Relaxed structures: Pm-3m MgAg(110) on Fm-3m Cu(111)

4 cells of MgAg(110) on 11 of Cu(111), with [001] along [2-31]; the film is strained by +2.9% and −3.5% in the plane and −0.3% along its normal. The learned potential PET-MAD placed the film on the substrate, for up to three pairs of terminations. DFT then relaxed up to 6 Å on each side of the interface, with the rest of the substrate held and the rest of the film rigid, and the same atoms of each slab alone.

The interface (20 Ag, 66 Cu and 20 Mg atoms), relaxed in r2SCAN+rVV10:
106
Lattice="-1.262 6.5574 0 -8.8338 -2.1858 0 0 0 35.84" pbc="T T F"
Cu -7.571 -1.462 7.044
Cu -8.833 0.724 7.044
Cu -6.309 0.724 7.044
Cu -3.785 0.724 7.044
Cu -1.261 0.724 7.044
Cu -7.571 2.909 7.044
Cu -5.047 2.909 7.044
Cu -2.523 2.909 7.044
Cu -6.309 5.095 7.044
Cu -3.785 5.095 7.044
Cu -1.261 5.095 7.044
Cu -8.834 -0.734 9.072
Cu -6.31 -0.734 9.072
Cu -3.786 -0.734 9.072
Cu -7.572 1.452 9.072
Cu -5.048 1.452 9.072
Cu -2.524 1.452 9.072
Cu -8.834 3.638 9.072
Cu -6.31 3.638 9.072
Cu -3.786 3.638 9.072
Cu -1.262 3.638 9.072
Cu -2.524 5.824 9.072
Cu -8.829 -2.184 11.104
Cu -7.567 0.002 11.104
Cu -5.043 0.002 11.104
Cu -2.519 0.002 11.104
Cu -8.829 2.188 11.104
Cu -6.305 2.188 11.104
Cu -3.781 2.188 11.104
Cu -1.257 2.188 11.104
Cu -7.567 4.374 11.104
Cu -5.043 4.374 11.104
Cu -2.519 4.374 11.104
Cu -7.568 -1.454 13.141
Cu -6.299 0.732 13.147
Cu -7.559 2.91 13.15
Cu -8.834 0.73 13.152
Cu -3.784 0.728 13.169
Cu -1.268 0.726 13.154
Cu -5.043 2.922 13.157
Cu -2.522 2.914 13.174
Cu -6.305 5.098 13.165
Cu -3.796 5.099 13.157
Cu -1.262 5.098 13.154
Cu -8.85 -0.745 15.174
Cu -6.32 -0.72 15.183
Cu -3.8 -0.732 15.24
Cu -7.565 1.445 15.193
Cu -2.528 1.433 15.235
Cu -5.058 1.484 15.198
Cu -8.809 3.631 15.161
Cu -6.31 3.646 15.232
Cu -3.797 3.637 15.22
Cu -1.252 3.623 15.222
Cu -2.56 5.797 15.186
Cu -1.26 6.469 17.114
Cu -7.644 -0.034 17.224
Cu -5.097 0.081 17.21
Cu -8.786 2.209 17.238
Cu -7.561 4.458 17.248
Cu -2.522 -0.058 17.349
Cu -1.248 2.109 17.31
Cu -6.351 2.205 17.297
Cu -3.773 2.175 17.259
Cu -2.473 4.299 17.251
Cu -5.041 4.366 17.331
Mg -8.835 -1.632 19.518
Mg -4.611 -0.785 19.54
Mg -5.052 2.683 19.544
Mg -0.859 3.63 19.528
Ag -6.963 0.607 19.601
Ag -2.635 1.414 19.6
Ag -7.723 3.466 19.596
Ag -3.294 4.944 19.615
Mg -6.733 -1.223 21.845
Ag -4.839 0.97 21.804
Ag -1.058 5.35 21.786
Mg -2.315 -0.11 21.924
Mg -7.368 2.056 21.942
Ag -0.422 2.065 21.859
Mg -2.944 3.163 21.875
Ag -5.469 4.247 21.876
Mg -4.526 -0.668 24.2
Ag -7.05 0.425 24.2
Mg -0.109 0.425 24.2
Ag -2.633 1.518 24.2
Mg -5.157 2.611 24.2
Ag -7.681 3.704 24.2
Mg -0.74 3.703 24.2
Ag -3.264 4.796 24.2
Mg -6.731 -1.215 26.446
Mg -2.314 -0.122 26.446
Mg -7.362 2.063 26.446
Mg -2.945 3.156 26.446
Ag -4.838 0.974 26.542
Ag -0.421 2.066 26.542
Ag -5.469 4.252 26.542
Ag -1.052 5.345 26.542
Ag -7.046 0.426 28.641
Ag -2.629 1.519 28.641
Ag -7.677 3.704 28.641
Ag -3.26 4.797 28.641
Mg -4.523 -0.668 28.908
Mg -0.106 0.425 28.908
Mg -5.154 2.611 28.908
Mg -0.737 3.703 28.908

The strained slab of Pm-3m MgAg(110) alone (20 Ag and 20 Mg atoms), relaxed in r2SCAN+rVV10:
40
Lattice="-1.262 6.5574 0 -8.8338 -2.1858 0 0 0 23.04" pbc="T T F"
Mg -4.532 -0.672 6.759
Mg -0.115 0.421 6.759
Mg -5.163 2.607 6.759
Mg -0.746 3.7 6.759
Ag -7.056 0.421 7.026
Ag -2.639 1.514 7.026
Ag -7.687 3.7 7.026
Ag -3.27 4.793 7.026
Ag -4.847 0.968 9.149
Ag -0.43 2.061 9.149
Ag -5.478 4.247 9.149
Ag -1.061 5.339 9.149
Mg -6.74 -1.219 9.242
Mg -2.323 -0.126 9.242
Mg -7.371 2.06 9.242
Mg -2.954 3.153 9.242
Mg -4.534 -0.672 11.522
Ag -7.058 0.421 11.522
Mg -0.117 0.421 11.522
Ag -2.641 1.513 11.522
Mg -5.165 2.606 11.522
Ag -7.689 3.699 11.522
Mg -0.748 3.699 11.522
Ag -3.272 4.792 11.522
Mg -6.739 -1.22 13.768
Mg -2.323 -0.127 13.768
Mg -7.37 2.059 13.768
Mg -2.954 3.152 13.768
Ag -4.846 0.969 13.864
Ag -0.429 2.062 13.864
Ag -5.477 4.248 13.864
Ag -1.06 5.341 13.864
Ag -7.054 0.421 15.963
Ag -2.637 1.514 15.963
Ag -7.685 3.7 15.963
Ag -3.268 4.793 15.963
Mg -4.531 -0.672 16.231
Mg -0.115 0.42 16.231
Mg -5.162 2.606 16.231
Mg -0.746 3.699 16.231
